Relaxed structures: FrRb2Au3

One point defect at a time was put into FrRb2Au3: Au vacancy (next to 6 Au, 4 Fr and 4 Rb); Fr vacancy. The perfect cell has 24 atoms. Its lattice was held, and the atoms relaxed.

A neutral Au vacancy (next to 6 Au, 4 Fr and 4 Rb) in FrRb2Au3 (P4/mmm), 24-atom cell, relaxed in r2SCAN:
{"group": "I4mm", "cell": {"a": 8.376, "c": 24.962}, "sites": [["Au", "2a", 0, 0, 0.0037], ["Au", "2a", 0, 0, 0.162], ["Au", "2a", 0, 0, 0.4938], ["Au", "2a", 0, 0, 0.6581], ["Au", "2a", 0, 0, 0.8396], ["Au", "4b", 0, 0.5, 0.1589], ["Au", "4b", 0, 0.5, 0.3419], ["Au", "4b", 0, 0.5, 0.4999], ["Fr", "8c", 0.246, 0.246, 0.7474], ["Rb", "8c", 0.241, 0.241, 0.9227], ["Rb", "8c", 0.2497, 0.2497, 0.5804]]}

A neutral Au vacancy (next to 6 Au, 4 Fr and 4 Rb) in FrRb2Au3 (P4/mmm), 24-atom cell, relaxed in PBEsol:
{"group": "I4mm", "cell": {"a": 8.191, "c": 24.431}, "sites": [["Au", "2a", 0, 0, 0.0018], ["Au", "2a", 0, 0, 0.1633], ["Au", "2a", 0, 0, 0.4966], ["Au", "2a", 0, 0, 0.6599], ["Au", "2a", 0, 0, 0.8386], ["Au", "4b", 0, 0.5, 0.1607], ["Au", "4b", 0, 0.5, 0.34], ["Au", "4b", 0, 0.5, 0.4995], ["Fr", "8c", 0.246, 0.246, 0.7475], ["Rb", "8c", 0.2432, 0.2432, 0.9216], ["Rb", "8c", 0.2496, 0.2496, 0.0808]]}

A neutral Fr vacancy in FrRb2Au3 (P4/mmm), 24-atom cell, relaxed in r2SCAN:
{"group": "I4/mmm", "cell": {"a": 8.376, "c": 24.962}, "sites": [["Au", "8f", 0.25, 0.25, 0.25], ["Au", "16m", 0.2169, 0.2169, 0.3998], ["Fr", "2b", 0, 0, 0.5], ["Fr", "4c", 0, 0.5, 0], ["Rb", "4e", 0, 0, 0.1486], ["Rb", "4e", 0, 0, 0.3135], ["Rb", "8g", 0, 0.5, 0.1718]]}

A neutral Fr vacancy in FrRb2Au3 (P4/mmm), 24-atom cell, relaxed in PBEsol:
{"group": "I4/mmm", "cell": {"a": 8.191, "c": 24.431}, "sites": [["Au", "8f", 0.25, 0.25, 0.25], ["Au", "16m", 0.1876, 0.1876, 0.396], ["Fr", "2b", 0, 0, 0.5], ["Fr", "4c", 0, 0.5, 0], ["Rb", "4e", 0, 0, 0.1406], ["Rb", "4e", 0, 0, 0.2989], ["Rb", "8g", 0, 0.5, 0.1729]]}
